Relaxed crystal structures

MnSb2Se4 (C2/m), relaxed in r2SCAN+rVV10:
{"group": "C2/m", "cell": {"a": 13.181, "b": 3.97, "c": 15.426, "beta": 115.01}, "sites": [["Mn", "2a", 0, 0, 0], ["Mn", "2c", 0, 0, 0.5], ["Sb", "4i", 0.2315, 0, 0.3758], ["Sb", "4i", 0.3566, 0, 0.1319], ["Se", "4i", 0.0126, 0, 0.1732], ["Se", "4i", 0.165, 0, 0.6774], ["Se", "4i", 0.3421, 0, 0.9571], ["Se", "4i", 0.3951, 0, 0.5504]]}

Mn2FeSbO6 (R3), relaxed in r2SCAN+rVV10:
{"group": "R3", "cell": {"a": 5.217, "c": 14.139}, "sites": [["Mn", "3a", 0, 0, 0.36], ["Mn", "3a", 0, 0, 0.6371], ["Fe", "3a", 0, 0, 0.1464], ["Sb", "3a", 0, 0, 0.8472], ["O", "9b", 0.3176, 0.0237, 0.2472], ["O", "9b", 0.695, 0.9869, 0.7549]]}

Mn2CrSbO6 (R3), relaxed in r2SCAN+rVV10:
{"group": "R3", "cell": {"a": 5.189, "c": 14.332}, "sites": [["Mn", "3a", 0, 0, 0.362], ["Mn", "3a", 0, 0, 0.6339], ["Cr", "3a", 0, 0, 0.155], ["Sb", "3a", 0, 0, 0.8413], ["O", "9b", 0.315, 0.0236, 0.2423], ["O", "9b", 0.6846, 0.9759, 0.7537]]}

MnSbO4 (I41md), relaxed in r2SCAN+rVV10:
{"group": "I4_1md", "cell": {"a": 6.512, "c": 6.176}, "sites": [["Mn", "4a", 0, 0, 0], ["Sb", "4a", 0, 0, 0.5164], ["O", "8b", 0, 0.3028, 0.0093], ["O", "8b", 0, 0.3073, 0.516]]}

Mn2SbO6 (P42/mnm), relaxed in r2SCAN+rVV10:
{"group": "P4_2/mnm", "cell": {"a": 4.547, "c": 8.984}, "sites": [["Mn", "4e", 0, 0, 0.3333], ["Sb", "2a", 0, 0, 0], ["O", "4f", 0.3104, 0.3104, 0], ["O", "8j", 0.304, 0.304, 0.3293]]}

MnFeSbO6 (P42nm), relaxed in r2SCAN+rVV10:
{"group": "P4_2nm", "cell": {"a": 4.546, "c": 9.003}, "sites": [["Sb", "2a", 0, 0, 0], ["Fe", "2a", 0, 0, 0.3333], ["Mn", "2a", 0, 0, 0.665], ["O", "4c", 0.3085, 0.3085, 0.0051], ["O", "4c", 0.3097, 0.3097, 0.3265], ["O", "4c", 0.2967, 0.2967, 0.6651]]}

Mn3SbO6 (P1), relaxed in r2SCAN+rVV10:
{"group": "P1", "cell": {"a": 5.749, "b": 5.588, "c": 5.606, "alpha": 55.32, "beta": 53.76, "gamma": 55.95}, "sites": [["Mn", "1a", 0.36, 0.36, 0.36], ["Mn", "1a", 0.6333, 0.6374, 0.6314], ["Mn", "1a", 0.1494, 0.1619, 0.1426], ["Sb", "1a", 0.8396, 0.8466, 0.8398], ["O", "1a", 0.5806, 0.9565, 0.2167], ["O", "1a", 0.2134, 0.5606, 0.9339], ["O", "1a", 0.9558, 0.225, 0.5452], ["O", "1a", 0.755, 0.4634, 0.0289], ["O", "1a", 0.4453, 0.0519, 0.7711], ["O", "1a", 0.0511, 0.7881, 0.4215]]}

MnSbO4 (I41/a), relaxed in r2SCAN+rVV10:
{"group": "I4_1/a", "origin": 2, "cell": {"a": 9.393, "c": 6.043}, "sites": [["Mn", "8c", 0, 0, 0], ["Sb", "8d", 0, 0, 0.5], ["O", "16f", 0.1596, 0.159, 0.0054], ["O", "16f", 0.1499, 0.1506, 0.5019]]}

MnSbO4 (I41/a), relaxed in HSE06+D3:
{"group": "I4_1/a", "origin": 2, "cell": {"a": 9.38, "c": 5.991}, "sites": [["Mn", "8c", 0, 0, 0], ["Sb", "8d", 0, 0, 0.5], ["O", "16f", 0.161, 0.1604, 0.0057], ["O", "16f", 0.1495, 0.1503, 0.5026]]}

NiMn2SbO6 (P1), relaxed in r2SCAN+rVV10:
{"group": "P1", "cell": {"a": 5.385, "b": 5.614, "c": 5.527, "alpha": 54.27, "beta": 56.9, "gamma": 57.24}, "sites": [["Mn", "1a", 0.355, 0.355, 0.355], ["Mn", "1a", 0.6557, 0.624, 0.6217], ["Ni", "1a", 0.16, 0.154, 0.1416], ["Sb", "1a", 0.8522, 0.8443, 0.8406], ["O", "1a", 0.582, 0.9431, 0.2096], ["O", "1a", 0.2371, 0.5645, 0.9639], ["O", "1a", 0.9851, 0.2197, 0.5553], ["O", "1a", 0.0518, 0.7554, 0.4613], ["O", "1a", 0.4542, 0.0844, 0.7334], ["O", "1a", 0.7415, 0.4525, 0.063]]}

Mn5Sb3O16 (P-1), relaxed in r2SCAN+rVV10:
{"group": "P-1", "cell": {"a": 7.153, "b": 7.147, "c": 5.997, "alpha": 65.24, "beta": 65.4, "gamma": 79.91}, "sites": [["Mn", "1a", 0, 0, 0], ["Mn", "1b", 0, 0, 0.5], ["Mn", "1e", 0.5, 0.5, 0], ["Mn", "1c", 0, 0.5, 0], ["Mn", "1f", 0.5, 0, 0.5], ["Sb", "1h", 0.5, 0.5, 0.5], ["Sb", "1g", 0, 0.5, 0.5], ["Sb", "1d", 0.5, 0, 0], ["O", "2i", 0.0014, 0.3042, 0.8518], ["O", "2i", -0.002, 0.3036, 0.3453], ["O", "2i", 0.4995, 0.8122, 0.8386], ["O", "2i", 0.5001, 0.8027, 0.3511], ["O", "2i", 0.3125, 0.4967, 0.85], ["O", "2i", 0.3024, 0.5026, 0.3479], ["O", "2i", 0.8136, -0.0036, 0.345], ["O", "2i", 0.8087, 0.0031, 0.8442]]}

MnSbO4 (Cmmm), relaxed in r2SCAN+rVV10:
{"group": "Cmmm", "cell": {"a": 6.995, "b": 6.421, "c": 2.993}, "sites": [["Mn", "2a", 0, 0, 0], ["Sb", "2c", 0.5, 0, 0.5], ["O", "4g", 0.3143, 0, 0], ["O", "4j", 0, 0.1899, 0.5]]}

MnSbO4 (P-1), relaxed in r2SCAN+rVV10:
{"group": "P-1", "cell": {"a": 4.601, "b": 5.67, "c": 5.01, "alpha": 92.96, "beta": 93.18, "gamma": 87.34}, "sites": [["Mn", "2i", 0.5039, 0.654, 0.2492], ["Sb", "2i", -0.0012, 0.1615, 0.2543], ["O", "2i", 0.2674, 0.3795, 0.4305], ["O", "2i", 0.2321, 0.8829, 0.4268], ["O", "2i", 0.7296, 0.3927, 0.0787], ["O", "2i", 0.7739, 0.8967, 0.0677]]}
